Relaxed structures from a DFT study of O at the coincidence interface of Mo(110) with bcc Ta(110)

They can include metastable forms and reference structures, such as a clean host or a free molecule. Learned potentials proposed many of the starting structures, and made any amorphous part.

A slab (Mo55OTa32), relaxed in r2SCAN with the first 17 atoms held:
88
Lattice="8.1857 0 0 -2.7286 7.7175 0 0 0 35.09" pbc="T T F"
Ta 0.708 0.125 13.314
Ta 3.364 1.287 13.292
Ta 6.138 2.074 13.314
Ta 0.764 3.126 13.301
Ta 3.575 4.18 13.314
Ta 6.35 4.964 13.292
Ta 0.819 6.128 13.314
Ta 3.491 6.987 13.344
Mo 4.412 0.63 15.666
Mo 1.676 0.697 15.743
Mo 7.089 0.718 15.71
Mo 3.439 3.192 15.743
Mo 6.141 3.328 15.743
Mo -0.281 5.822 15.743
Mo 2.494 5.797 15.71
Mo 5.173 5.881 15.666
Mo 0.693 3.268 15.888
Ta 4.871 0.215 6.508
Ta 7.597 1.196 6.508
Ta 2.141 2.146 6.512
Ta 4.862 3.117 6.508
Ta -0.602 4.088 6.508
Ta 2.13 5.037 6.511
Ta 4.853 6.017 6.506
Ta -0.597 6.977 6.507
Ta 0.762 0.216 8.708
Ta 3.49 1.193 8.712
Ta 6.222 2.143 8.707
Ta 0.769 3.117 8.717
Ta 3.502 4.091 8.711
Ta 6.234 5.042 8.707
Ta 0.777 6.018 8.709
Ta 3.498 6.976 8.706
Ta 4.85 0.234 11.01
Ta 7.581 1.182 11.013
Ta 2.122 2.161 11.031
Ta 4.867 3.118 11.015
Ta -0.584 4.076 11.019
Ta 2.136 5.059 11.021
Ta 4.873 6.005 11.006
Ta -0.598 6.973 11.014
Mo 2.558 1.949 17.947
Mo 3.43 7.121 17.944
Mo -0.21 1.978 17.961
Mo 5.264 1.974 17.96
Mo 1.609 4.549 17.962
Mo -1.162 4.579 17.955
Mo 4.326 4.556 17.97
Mo -2.037 7.134 17.966
Mo 0.71 7.108 17.961
Mo 1.606 0.686 20.168
Mo 4.339 0.692 20.18
Mo 7.067 0.693 20.184
Mo 0.709 3.26 20.177
Mo 3.433 3.268 20.171
Mo 6.155 3.264 20.175
Mo -0.208 5.839 20.177
Mo 2.522 5.836 20.184
Mo 5.241 5.837 20.182
Mo -0.219 1.983 22.4
Mo 2.526 1.974 22.429
Mo 5.249 1.978 22.412
Mo -1.119 4.552 22.41
Mo 1.611 4.553 22.411
Mo 4.339 4.55 22.405
Mo -2.029 7.129 22.401
Mo 0.709 7.118 22.398
Mo 3.427 7.122 22.411
Mo 1.632 0.699 24.586
Mo 7.081 0.701 24.636
Mo 3.419 3.238 24.629
Mo -0.204 5.848 24.621
Mo 5.242 5.83 24.631
Mo 4.356 0.67 24.665
Mo 0.69 3.267 24.653
Mo 6.144 3.269 24.663
Mo 2.524 5.817 24.672
Mo -1.984 7.151 26.745
Mo 5.355 1.896 26.78
Mo -0.228 1.988 26.776
Mo 2.56 1.974 26.789
Mo 1.523 4.585 26.816
Mo 0.731 7.12 26.801
Mo -1.12 4.539 26.874
Mo 3.467 7.108 26.892
Mo 4.332 4.576 26.973
O 2.832 3.569 27.978
Mo 5.399 5.913 28.598
